Relaxed structures: Pnma Co2Si(101) on Ia-3 Y2O3(110)

5 cells of Co2Si(101) on 2 of Y2O3(110), with [11-1] along [1-1-1]; the film is strained by +4.9% and −2.5% in the plane and −0.9% along its normal. The learned potential PET-MAD placed the film on the substrate, for up to three pairs of terminations. DFT then relaxed up to 6 Å on each side of the interface, with the rest of the substrate held and the rest of the film rigid, and the same atoms of each slab alone.

The strained slab of Pnma Co2Si(101) alone (120 Co and 60 Si atoms), relaxed in r2SCAN+rVV10:
180
Lattice="9.167 0 0 3.0557 17.2855 0 0 0 24" pbc="T T F"
Si 5.774 0.028 6.625
Si 4.552 3.485 6.625
Si 3.331 6.944 6.624
Si 2.107 10.399 6.625
Si 10.054 13.858 6.624
Co 6.716 2.461 6.917
Co 5.494 5.918 6.917
Co 4.271 9.374 6.917
Co 3.05 12.832 6.917
Co 10.994 16.288 6.917
Si 8.648 1.25 7.236
Co 2.423 2.669 7.227
Co 9.271 3.436 7.21
Si 7.426 4.707 7.236
Co 1.202 6.128 7.228
Co 8.049 6.893 7.21
Si 6.204 8.164 7.236
Co 9.146 9.582 7.228
Co 6.826 10.35 7.21
Si 4.982 11.621 7.236
Co 7.924 13.042 7.227
Co 5.605 13.807 7.21
Si 3.76 15.078 7.235
Co 6.701 16.496 7.228
Co 4.382 17.264 7.21
Co 4.632 1.551 7.73
Co 3.41 5.009 7.729
Co 2.187 8.465 7.731
Co 10.132 11.923 7.729
Co 8.91 15.379 7.731
Co 6.833 0.502 8.585
Co 5.611 3.96 8.586
Co 4.388 7.417 8.586
Co 3.166 10.874 8.585
Co 11.111 14.331 8.586
Si 2.761 0.73 8.781
Si 1.539 4.188 8.781
Si 9.484 7.645 8.782
Si 8.262 11.102 8.78
Si 7.039 14.559 8.782
Co 0.902 1.924 9.021
Co 7.765 2.873 9.028
Co 8.847 5.381 9.021
Co 6.543 6.33 9.028
Co 7.624 8.839 9.021
Co 5.32 9.787 9.028
Co 6.403 12.296 9.021
Co 4.098 13.244 9.028
Co 5.18 15.753 9.021
Co 12.043 16.702 9.028
Co 3.382 2.955 9.361
Co 2.16 6.412 9.361
Co 10.105 9.87 9.361
Co 8.883 13.326 9.361
Co 7.66 16.784 9.361
Si 5.601 1.979 9.725
Si 4.378 5.436 9.725
Si 3.157 8.893 9.726
Si 11.101 12.35 9.725
Si 9.879 15.807 9.726
Si 8.367 1.148 10.402
Si 7.145 4.605 10.402
Si 5.922 8.062 10.402
Si 4.7 11.519 10.402
Si 3.478 14.976 10.402
Co 1.411 0.165 10.721
Co 9.355 3.622 10.721
Co 8.133 7.079 10.721
Co 6.911 10.536 10.721
Co 5.689 13.993 10.721
Co 6.209 0.255 11.068
Co 3.883 1.173 11.075
Co 4.987 3.712 11.068
Co 2.661 4.63 11.075
Co 3.764 7.169 11.068
Co 1.438 8.087 11.074
Co 2.542 10.627 11.068
Co 9.383 11.544 11.075
Co 10.487 14.083 11.068
Co 8.161 15.001 11.074
Si 2.021 2.394 11.245
Si 9.966 5.851 11.245
Si 8.743 9.308 11.245
Si 7.521 12.765 11.245
Si 6.299 16.222 11.245
Co 7.165 2.637 11.578
Co 5.942 6.094 11.578
Co 4.72 9.552 11.578
Co 3.498 13.009 11.578
Co 11.443 16.466 11.578
Co 9.342 1.595 12.427
Co 8.12 5.052 12.427
Co 6.898 8.509 12.427
Co 5.676 11.966 12.427
Co 4.453 15.424 12.427
Si 5.335 1.829 12.754
Si 4.113 5.287 12.754
Si 2.891 8.744 12.754
Si 10.835 12.201 12.754
Si 9.613 15.658 12.754
Co 2.378 0.524 12.938
Co 3.479 3.056 12.93
Co 1.156 3.981 12.938
Co 2.256 6.513 12.93
Co 9.101 7.438 12.938
Co 10.201 9.97 12.93
Co 7.878 10.895 12.938
Co 8.979 13.427 12.93
Co 6.656 14.352 12.938
Co 7.757 16.884 12.93
Co 7.162 0.604 13.266
Co 5.939 4.061 13.266
Co 4.717 7.518 13.266
Co 3.495 10.975 13.266
Co 11.44 14.432 13.266
Si 8.175 3.101 13.583
Si 6.953 6.558 13.583
Si 5.731 10.015 13.583
Si 4.508 13.473 13.583
Si 3.286 16.93 13.583
Si 1.761 2.246 14.27
Si 9.706 5.703 14.27
Si 8.484 9.16 14.27
Si 7.261 12.617 14.27
Si 6.039 16.074 14.27
Co 3.996 1.288 14.649
Co 2.774 4.745 14.649
Co 1.551 8.202 14.649
Co 9.496 11.659 14.649
Co 8.274 15.117 14.649
Co 8.764 1.359 14.961
Co 6.481 2.322 14.985
Co 7.541 4.816 14.961
Co 5.258 5.779 14.985
Co 6.319 8.273 14.961
Co 4.036 9.236 14.985
Co 5.097 11.73 14.961
Co 2.814 12.693 14.985
Co 3.875 15.188 14.961
Co 10.758 16.15 14.985
Si 5.832 0.061 15.196
Si 4.61 3.518 15.196
Si 3.388 6.975 15.196
Si 2.165 10.432 15.196
Si 10.11 13.889 15.196
Co 1.764 0.267 15.426
Co 9.708 3.724 15.426
Co 8.486 7.181 15.426
Co 7.264 10.638 15.426
Co 6.042 14.095 15.426
Co 2.743 2.718 16.266
Co 1.521 6.175 16.266
Co 9.466 9.632 16.266
Co 8.243 13.089 16.266
Co 7.021 16.547 16.266
Si 7.904 2.98 16.72
Si 6.682 6.437 16.72
Si 5.46 9.894 16.72
Si 4.237 13.351 16.72
Si 3.015 16.808 16.72
Co 7.296 0.783 16.779
Co 4.946 1.601 16.761
Co 6.073 4.241 16.779
Co 3.723 5.059 16.761
Co 4.851 7.698 16.779
Co 2.501 8.516 16.761
Co 3.629 11.155 16.779
Co 10.446 11.973 16.761
Co 11.574 14.612 16.779
Co 9.224 15.43 16.761
Co 0.659 1.765 17.07
Co 8.604 5.223 17.07
Co 7.381 8.68 17.07
Co 6.159 12.137 17.07
Co 4.937 15.594 17.07
Si 2.826 0.789 17.36
Si 1.604 4.246 17.36
Si 9.548 7.703 17.36
Si 8.326 11.16 17.36
Si 7.104 14.617 17.36

The interface (120 Co, 120 O, 60 Si and 80 Y atoms), relaxed in r2SCAN+rVV10:
380
Lattice="9.167 0 0 3.0557 17.2855 0 0 0 43.2" pbc="T T F"
O 5.155 0.825 6.823
O 5.423 8.007 6.836
O 2.099 9.467 6.823
O 11.534 16.65 6.836
Y 1.737 5.123 6.87
O 3.927 5.138 6.91
Y 7.848 13.765 6.87
O 10.038 13.781 6.91
O 8.736 5.522 7.032
O 5.68 14.165 7.032
Y 4.38 2.929 7.071
Y 7.414 7.263 7.084
Y 10.492 11.571 7.071
Y 4.358 15.906 7.084
Y 7.308 1.183 7.244
O 2.05 3.072 7.156
O 6.492 3.271 7.218
Y 4.252 9.826 7.244
O 8.161 11.714 7.156
O 3.436 11.913 7.218
Y 4.395 6.605 8.448
O 8.41 8.548 8.448
Y 10.506 15.248 8.448
O 5.354 17.19 8.448
O 2.039 6.404 8.579
O 8.15 15.047 8.579
O 8.678 2.272 8.733
Y 7.67 4.283 8.699
O 5.622 10.914 8.733
Y 4.615 12.926 8.699
Y 10.669 8.625 8.766
Y 7.613 17.268 8.766
O 6.604 6.33 8.855
O 3.549 14.972 8.855
O 6.793 0.095 9.102
Y 1.686 2.013 9.051
O 4.019 2.173 9.094
O 3.738 8.737 9.102
Y 7.798 10.656 9.051
O 10.13 10.816 9.094
O 6.594 3.25 10.513
O 4.067 5.609 10.492
Y 7.839 7.403 10.465
O 3.539 11.893 10.513
O 10.178 14.252 10.492
Y 4.783 16.046 10.465
O 8.694 5.261 10.596
O 5.639 13.904 10.596
Y 7.82 1.367 10.676
Y 1.728 5.679 10.695
Y 4.764 10.01 10.676
Y 7.839 14.322 10.695
O 2.052 3.471 10.762
O 10.002 7.836 10.838
O 8.163 12.114 10.762
O 6.947 16.478 10.838
O 0.85 0.788 10.851
Y 4.398 3.395 10.916
O 6.962 9.431 10.851
Y 10.509 12.037 10.916
O 3.917 8.638 12.225
O 10.028 17.281 12.225
Y 7.441 4.462 12.302
O 6.838 6.713 12.307
Y 4.385 13.105 12.302
O 3.783 15.356 12.307
O 3.783 1.839 12.463
Y 1.528 2.161 12.545
Y 4.583 6.482 12.545
O 9.894 10.482 12.463
Y 7.639 10.803 12.545
Y 10.695 15.125 12.545
O 8.44 2.482 12.626
O 5.385 11.125 12.626
O 2.329 6.251 12.783
Y 1.726 8.502 12.788
O 8.44 14.893 12.783
Y 7.838 17.145 12.788
O 5.25 4.326 12.864
O 11.361 12.969 12.864
Y 7.838 0.94 14.173
Y 4.782 9.583 14.173
O 0.994 0.853 14.333
O 2.194 3.515 14.252
O 8.306 5.123 14.261
O 7.106 9.496 14.333
O 8.306 12.158 14.252
O 5.25 13.766 14.261
Y 4.385 2.96 14.416
Y 7.441 7.282 14.416
Y 10.496 11.603 14.416
Y 4.385 15.924 14.416
O 9.64 7.704 14.498
O 6.584 16.347 14.498
O 5.638 1.08 14.58
O 5.117 7.377 14.571
O 2.583 9.722 14.58
O 11.228 16.02 14.571
Y 1.329 5.542 14.659
Y 7.441 14.185 14.659
O 8.173 2.119 16.049
Y 1.329 2.301 16.044
O 5.385 4.231 15.968
O 5.117 10.761 16.049
Y 7.441 10.944 16.044
O 2.329 12.874 15.968
O 2.583 6.624 16.206
O 8.694 15.267 16.206
Y 4.583 0 16.287
Y 7.639 4.321 16.287
Y 1.528 8.643 16.287
Y 4.583 12.964 16.287
O 3.529 2.018 16.369
O 9.64 10.661 16.369
Y 4.782 6.342 16.53
O 7.106 6.524 16.525
Y 10.894 14.984 16.53
O 4.05 15.167 16.525
O 9.894 4.412 16.606
O 6.838 13.055 16.606
Y 4.782 3.101 17.915
Y 10.893 11.743 17.915
O 0.994 1.265 18.003
O 9.64 7.563 17.994
O 7.106 9.908 18.003
O 6.584 16.206 17.994
O 5.638 0.939 18.076
O 2.583 9.582 18.076
Y 7.838 1.361 18.158
Y 1.726 5.683 18.158
O 5.117 7.79 18.241
Y 4.782 10.004 18.158
Y 7.838 14.325 18.158
O 11.228 16.432 18.241
O 6.973 3.52 18.314
O 3.917 5.128 18.322
O 3.917 12.163 18.314
O 10.028 13.77 18.322
Y 7.441 7.703 18.401
Y 4.385 16.346 18.401
O 0.854 4.322 19.747
O 6.962 12.967 19.7
Y 4.372 0.132 19.779
O 3.771 2.383 19.763
Y 10.463 8.783 19.765
O 9.881 11.033 19.782
Y 1.514 2.144 20.037
O 6.793 6.145 19.961
Y 4.55 6.501 20.016
Y 7.635 10.792 20.002
O 3.786 14.804 19.961
Y 10.702 15.134 20.021
O 2.3 6.798 20.129
O 8.442 15.445 20.128
O 8.416 1.898 20.269
Y 7.842 4.176 20.274
O 8.271 8.613 20.305
O 5.373 10.584 20.285
Y 4.797 12.841 20.255
O 5.23 17.27 20.336
O 5.251 0.763 21.728
Y 1.719 5.287 21.721
O 2.168 9.455 21.696
Y 7.879 13.901 21.686
Y 4.429 3.009 21.807
O 4.042 5.237 21.837
O 5.157 7.888 21.777
O 10.195 13.797 21.763
O 11.379 16.417 21.815
Y 7.343 7.254 21.939
Y 10.491 11.611 21.907
O 2.157 3.104 22.023
O 6.59 3.406 21.985
O 8.142 11.735 21.982
O 3.565 12.055 22.029
Y 4.386 15.902 21.966
O 8.667 5.422 22.118
O 5.684 14.049 22.088
Y 7.443 1.185 22.175
Y 4.326 9.932 22.167
O 8.29 8.722 23.122
O 2.339 0.056 23.231
O 8.775 2.383 23.393
Y 4.306 6.769 23.479
Y 10.609 15.11 23.529
O 2.066 6.567 23.57
Y 10.399 8.623 23.591
Y 7.521 17.03 23.635
Y 7.637 4.327 23.735
O 8.308 14.871 23.681
Y 1.66 2.001 23.828
Y 7.747 10.638 23.816
Y 4.726 12.943 23.755
O 4.306 2.185 23.855
O 6.45 6.264 23.922
O 5.533 10.832 23.871
O 10.023 10.807 23.894
O 3.604 14.793 23.968
O 9.828 17.154 24.04
O 3.443 9.023 24.076
Si 4.695 2.356 25.451
Co 1.949 6.486 25.633
Si 3.425 9.641 25.635
Co 8.606 13.999 25.641
Si 9.751 16.986 25.736
Co 9.891 10.637 25.827
Si 10.844 13.143 25.781
Co 6.23 6.517 25.917
Co 5.396 10.728 25.924
Co 3.721 14.25 26.011
Si 4.122 5.808 26.077
Co 3.001 3.745 26.166
Si 0.934 4.622 26.184
Co 4.502 0.249 26.305
Co 8.567 6.146 26.289
Co 6.13 13.051 26.283
Co 4.925 16.57 26.296
Co 8.75 0.309 26.411
Co 7.717 3.702 26.432
Si 9.35 8.308 26.445
Co 7.523 9.594 26.41
Si 8.007 11.836 26.446
Si 6.721 15.238 26.385
Co 0.629 2.473 26.475
Si 2.532 1.406 26.616
Co 5.402 4.142 26.627
Co 2.928 11.57 26.625
Co 10.635 15.162 26.747
Co 6.444 1.622 26.791
Co 4 7.887 26.826
Co 1.995 9.178 27.434
Co 9.798 12.617 27.62
Si 5.876 8.815 27.656
Co 8.535 15.923 27.673
Co 4.267 2.228 27.773
Co 2.913 5.61 27.832
Si 4.695 12.355 27.818
Si 3.403 15.824 27.813
Si 7.098 5.43 27.887
Si 8.319 1.977 28.07
Co 10.067 6.793 28.06
Co 7.707 7.629 28.07
Co 8.958 10.245 28.124
Co 6.552 11.09 28.089
Co 7.619 13.627 28.065
Co 5.268 14.584 28.059
Co 2.095 3.258 28.241
Co 9.028 4.263 28.214
Co 6.349 17.05 28.222
Co 1.036 0.73 28.267
Co 4.158 10.113 28.319
Co 2.853 13.599 28.317
Co 5.278 6.588 28.369
Co 10.698 17.057 28.427
Co 6.535 3.269 28.541
Si 11.12 11.127 28.641
Si 5.498 0.684 28.767
Si 4.343 4.209 28.808
Si 3.031 7.673 28.813
Si 9.819 14.525 28.81
Si 9.438 8.468 29.451
Si 8.237 11.907 29.486
Si 6.99 15.307 29.488
Si 2.783 1.55 29.551
Si 1.523 5.037 29.577
Co 8.49 6.02 29.82
Co 7.258 9.426 29.787
Co 6.015 12.882 29.79
Co 4.772 16.284 29.839
Co 0.526 2.543 29.882
Co 4.776 8.426 30.125
Co 2.448 9.419 30.088
Co 3.568 11.874 30.114
Co 10.417 12.774 30.115
Co 11.496 15.356 30.131
Co 9.159 16.241 30.14
Co 7.21 1.522 30.181
Co 4.908 2.425 30.171
Co 6.004 5.02 30.188
Co 3.689 5.925 30.167
Si 6.639 7.229 30.296
Si 5.423 10.65 30.301
Si 4.172 14.095 30.307
Si 9.073 0.289 30.352
Si 7.86 3.78 30.392
Co 1.5 7.029 30.647
Co 8.225 13.858 30.65
Co 3.942 0.014 30.679
Co 2.735 3.522 30.699
Co 9.439 10.424 30.67
Co 1.763 1.097 31.515
Co 9.708 4.554 31.515
Co 8.485 8.011 31.515
Co 7.263 11.468 31.515
Co 6.041 14.925 31.515
Si 5.77 0.862 31.843
Si 4.548 4.319 31.843
Si 3.326 7.776 31.843
Si 2.103 11.233 31.843
Si 10.048 14.691 31.843
Co 8.727 2.168 32.027
Co 6.404 3.093 32.019
Co 7.505 5.625 32.027
Co 5.182 6.55 32.019
Co 6.283 9.082 32.027
Co 3.96 10.007 32.019
Co 5.06 12.539 32.027
Co 2.738 13.464 32.019
Co 3.838 15.996 32.027
Co 10.682 16.921 32.019
Co 3.944 2.088 32.354
Co 2.721 5.545 32.354
Co 10.666 9.002 32.354
Co 9.444 12.459 32.354
Co 8.222 15.916 32.354
Si 1.708 3.047 32.672
Si 9.652 6.505 32.672
Si 8.43 9.962 32.672
Si 7.208 13.419 32.672
Si 5.986 16.876 32.672
Si 0.177 0.446 33.359
Si 8.122 3.903 33.359
Si 6.9 7.36 33.359
Si 5.677 10.817 33.359
Si 4.455 14.274 33.359
Co 7.109 1.403 33.737
Co 5.887 4.861 33.737
Co 4.665 8.318 33.737
Co 3.443 11.775 33.737
Co 11.387 15.232 33.737
Co 2.342 1.333 34.05
Co 1.119 4.79 34.05
Co 9.064 8.247 34.05
Co 7.842 11.704 34.05
Co 6.62 15.161 34.05
Co 4.625 0.37 34.073
Co 3.402 3.827 34.073
Co 2.18 7.284 34.073
Co 10.125 10.741 34.073
Co 8.903 14.198 34.073
Si 5.273 2.631 34.284
Si 4.051 6.088 34.284
Si 2.829 9.545 34.284
Si 10.773 13.002 34.284
Si 9.551 16.459 34.284
Co 9.342 2.425 34.515
Co 8.119 5.882 34.515
Co 6.897 9.339 34.515
Co 5.675 12.796 34.515
Co 4.453 16.253 34.515
Co 7.14 3.431 35.355
Co 5.918 6.888 35.355
Co 4.695 10.345 35.355
Co 3.473 13.802 35.355
Co 11.418 17.259 35.355
Co 6.16 1.09 35.849
Si 1.979 3.169 35.808
Co 4.937 4.547 35.849
Si 9.924 6.626 35.808
Co 3.715 8.004 35.849
Si 8.701 10.083 35.808
Co 2.493 11.462 35.849
Si 7.479 13.54 35.808
Co 10.438 14.919 35.849
Si 6.257 16.997 35.808
Co 3.81 1.908 35.867
Co 2.587 5.365 35.867
Co 10.532 8.822 35.867
Co 9.31 12.28 35.867
Co 8.088 15.737 35.867
Co 1.279 0.926 36.159
Co 9.224 4.383 36.159
Co 8.002 7.84 36.159
Co 6.78 11.298 36.159
Co 5.558 14.755 36.159
Si 8.279 1.903 36.448
Si 7.057 5.36 36.448
Si 5.835 8.817 36.448
Si 4.612 12.274 36.448
Si 3.39 15.731 36.448
